Relaxed crystal structures

YCrMoN4 (Imm2), relaxed in r2SCAN:
{"group": "Imm2", "cell": {"a": 4.095, "b": 19.354, "c": 4.108}, "sites": [["Y", "4d", 0, 0.1694, 0], ["Cr", "2a", 0, 0, 0.4646], ["Cr", "2b", 0, 0.5, 0.4717], ["Mo", "4d", 0, 0.3821, 0.9976], ["N", "2a", 0, 0, 0.0168], ["N", "2b", 0, 0.5, 0.9843], ["N", "4d", 0, 0.1065, 0.4996], ["N", "4d", 0, 0.29, 0.9745], ["N", "4d", 0, 0.3926, 0.4886]]}

YCrMoN4 (Pnma), relaxed in r2SCAN:
{"group": "Pbnm", "cell": {"a": 5.128, "b": 11.29, "c": 6.368}, "sites": [["Cr", "4a", 0, 0, 0], ["Y", "4c", 0.9754, 0.2685, 0.25], ["Mo", "4c", 0.413, 0.0744, 0.25], ["N", "4c", 0.7788, 0.0739, 0.25], ["N", "4c", 0.2716, 0.4319, 0.25], ["N", "8d", 0.2505, 0.1479, 0.0271]]}

YCrMoN4 (Pc), relaxed in r2SCAN:
{"group": "Pc", "cell": {"a": 6.22, "b": 10.694, "c": 11.176, "beta": 123.19}, "sites": [["Y", "2a", 0, 0.0732, 0], ["Y", "2a", 0.2401, 0.4017, 0.4882], ["Y", "2a", 0.5154, 0.0934, 0.0146], ["Y", "2a", 0.7414, 0.3992, 0.4864], ["Cr", "2a", 0.0815, 0.1467, 0.3222], ["Cr", "2a", 0.0843, 0.3614, 0.8135], ["Cr", "2a", 0.568, 0.1452, 0.3208], ["Cr", "2a", 0.569, 0.3644, 0.8126], ["Mo", "2a", 0.155, 0.3287, 0.1476], ["Mo", "2a", 0.2748, 0.1411, 0.6973], ["Mo", "2a", 0.6793, 0.3766, 0.1707], ["Mo", "2a", 0.7651, 0.1423, 0.6907], ["N", "2a", 0.1073, 0.1737, 0.8369], ["N", "2a", 0.1746, 0.3182, 0.6676], ["N", "2a", 0.2682, 0.0246, 0.2684], ["N", "2a", 0.2839, 0.0925, 0.5374], ["N", "2a", 0.3539, 0.2172, 0.1191], ["N", "2a", 0.3591, 0.282, 0.3578], ["N", "2a", 0.4628, 0.4131, 0.9578], ["N", "2a", 0.4817, 0.4665, 0.2197], ["N", "2a", 0.6106, 0.1759, 0.8408], ["N", "2a", 0.6753, 0.3164, 0.6696], ["N", "2a", 0.767, 0.0295, 0.2657], ["N", "2a", 0.7708, 0.0905, 0.5327], ["N", "2a", 0.8531, 0.2738, 0.3514], ["N", "2a", 0.8879, 0.221, 0.121], ["N", "2a", 0.9613, 0.4703, 0.221], ["N", "2a", 0.9677, 0.4213, 0.9639]]}

YCrMoN4 (P4122), relaxed in r2SCAN:
{"group": "P4_122", "cell": {"a": 6.222, "c": 8.728}, "sites": [["Y", "4a", 0, 0.275, 0], ["Cr", "4b", 0.5, 0.2702, 0], ["Mo", "4c", 0.2528, 0.2528, 0.375], ["N", "8d", -0.009, 0.2715, 0.2682], ["N", "8d", 0.4838, 0.2773, 0.2364]]}

YCrMoN4 (Cm), relaxed in r2SCAN:
{"group": "Cm", "cell": {"a": 10.457, "b": 3.591, "c": 5.394, "beta": 102.45}, "sites": [["Y", "2a", 0, 0, 0], ["Cr", "2a", 0.3704, 0, 0.4973], ["Mo", "2a", 0.6434, 0, 0.4944], ["N", "2a", 0.1812, 0, 0.3562], ["N", "2a", 0.4637, 0, 0.2413], ["N", "2a", 0.5644, 0, 0.7577], ["N", "2a", 0.8388, 0, 0.6232]]}

YAlMoN4 (I222), relaxed in r2SCAN:
{"group": "I222", "cell": {"a": 6.208, "b": 5.915, "c": 5.11}, "sites": [["Mo", "2a", 0, 0, 0], ["Al", "2c", 0, 0, 0.5], ["Y", "2b", 0.5, 0, 0], ["N", "8k", 0.1552, 0.1674, 0.2453]]}

YCrMoN4 (P2/m), relaxed in r2SCAN:
{"group": "P2/m", "cell": {"a": 5.95, "b": 3.439, "c": 8.854, "beta": 102.62}, "sites": [["Y", "1a", 0, 0, 0], ["Y", "1e", 0.5, 0.5, 0], ["Cr", "2m", 0.2232, 0, 0.6559], ["Mo", "2n", 0.2915, 0.5, 0.3505], ["N", "2m", 0.1443, 0, 0.3913], ["N", "2m", 0.2835, 0, 0.8618], ["N", "2n", 0.2083, 0.5, 0.1422], ["N", "2n", 0.3821, 0.5, 0.6208]]}

YCrMoN4 (P-1), relaxed in r2SCAN:
{"group": "P-1", "cell": {"a": 5.458, "b": 6.971, "c": 5.363, "alpha": 89.76, "beta": 97.29, "gamma": 72.41}, "sites": [["Y", "2i", -0.0121, 0.2587, 0.004], ["Cr", "2i", 0.7348, 0.5633, 0.5275], ["Mo", "2i", 0.7053, 0.0725, 0.5084], ["N", "2i", 0.3409, 0.1748, 0.3245], ["N", "2i", 0.3522, 0.662, 0.3513], ["N", "2i", 0.8876, 0.0191, 0.2453], ["N", "2i", 0.9067, 0.5269, 0.2658]]}

YCrMoN4 (Cmcm), relaxed in r2SCAN:
{"group": "Cmcm", "cell": {"a": 6.098, "b": 9.312, "c": 6.591}, "sites": [["Y", "4a", 0, 0, 0], ["Mo", "4c", 0, 0.3568, 0.25], ["Cr", "4c", 0, 0.65, 0.25], ["N", "8f", 0, 0.2561, 0.0064], ["N", "8g", 0.2221, 0.5011, 0.25]]}

YAlMoN4 (Cmcm), relaxed in r2SCAN:
{"group": "Cmcm", "cell": {"a": 6.182, "b": 9.287, "c": 6.499}, "sites": [["Y", "4a", 0, 0, 0], ["Mo", "4c", 0, 0.3607, 0.25], ["Al", "4c", 0, 0.6475, 0.25], ["N", "8f", 0, 0.2575, 0.0062], ["N", "8g", 0.223, 0.4983, 0.25]]}

YCrMoN4 (P21/m), relaxed in r2SCAN:
{"group": "P2_1/m", "cell": {"a": 5.098, "b": 6.685, "c": 5.588, "beta": 84.72}, "sites": [["Cr", "2a", 0, 0, 0], ["Y", "2e", 0.9093, 0.25, 0.523], ["Mo", "2e", 0.3905, 0.25, 0.1261], ["N", "2e", 0.758, 0.25, 0.1349], ["N", "2e", 0.2117, 0.25, 0.8464], ["N", "4f", 0.2199, 0.0395, 0.2859]]}

YCrMoN4 (Pmmn), relaxed in r2SCAN:
{"group": "Pmmn", "origin": 2, "cell": {"a": 5.723, "b": 11.515, "c": 4.866}, "sites": [["Y", "4e", 0.25, 0.0066, 0.184], ["Cr", "2a", 0.25, 0.25, 0.835], ["Cr", "2b", 0.25, 0.75, 0.1564], ["Mo", "4f", 0.5032, 0.25, 0.3485], ["N", "4e", 0.25, 0.1454, 0.515], ["N", "4e", 0.25, 0.6467, 0.4785], ["N", "8g", 0.0032, 0.6459, 0.9964]]}

YCrMoN4 (Pmc21), relaxed in r2SCAN:
{"group": "Pmc2_1", "cell": {"a": 6.243, "b": 5.011, "c": 11.404}, "sites": [["Mo", "4c", 0.211, 0.7465, 0], ["Y", "2a", 0, 0.7038, 0.2715], ["Y", "2b", 0.5, 0.7926, 0.729], ["Cr", "2a", 0, 0.1255, 0.0754], ["Cr", "2b", 0.5, 0.3581, 0.9231], ["N", "2a", 0, 0.4886, 0.074], ["N", "2b", 0.5, 1.016, 0.9217], ["N", "2a", 0, 0.0069, 0.42], ["N", "2b", 0.5, 0.4975, 0.5607], ["N", "4c", 0.2196, -0.0303, 0.1475], ["N", "4c", 0.2852, 0.5168, 0.8511]]}

LaCrMoN4 (Pnma), relaxed in r2SCAN:
{"group": "Pbnm", "cell": {"a": 5.156, "b": 11.798, "c": 6.604}, "sites": [["Cr", "4a", 0, 0, 0], ["La", "4c", 0.9592, 0.2674, 0.25], ["Mo", "4c", 0.4073, 0.0655, 0.25], ["N", "4c", 0.7728, 0.0646, 0.25], ["N", "4c", 0.2837, 0.4309, 0.25], ["N", "8d", 0.2513, 0.1389, 0.0367]]}

LaCrMoN4 (Imm2), relaxed in r2SCAN:
{"group": "Imm2", "cell": {"a": 4.102, "b": 20.388, "c": 4.112}, "sites": [["La", "4d", 0, 0.1743, 0], ["Cr", "2a", 0, 0, 0.4671], ["Cr", "2b", 0, 0.5, 0.4749], ["Mo", "4d", 0, 0.3902, 1.0004], ["N", "2a", 0, 0, 0.0197], ["N", "2b", 0, 0.5, 0.9874], ["N", "4d", 0, 0.1011, 0.5014], ["N", "4d", 0, 0.3007, 0.9849], ["N", "4d", 0, 0.3982, 0.4915]]}
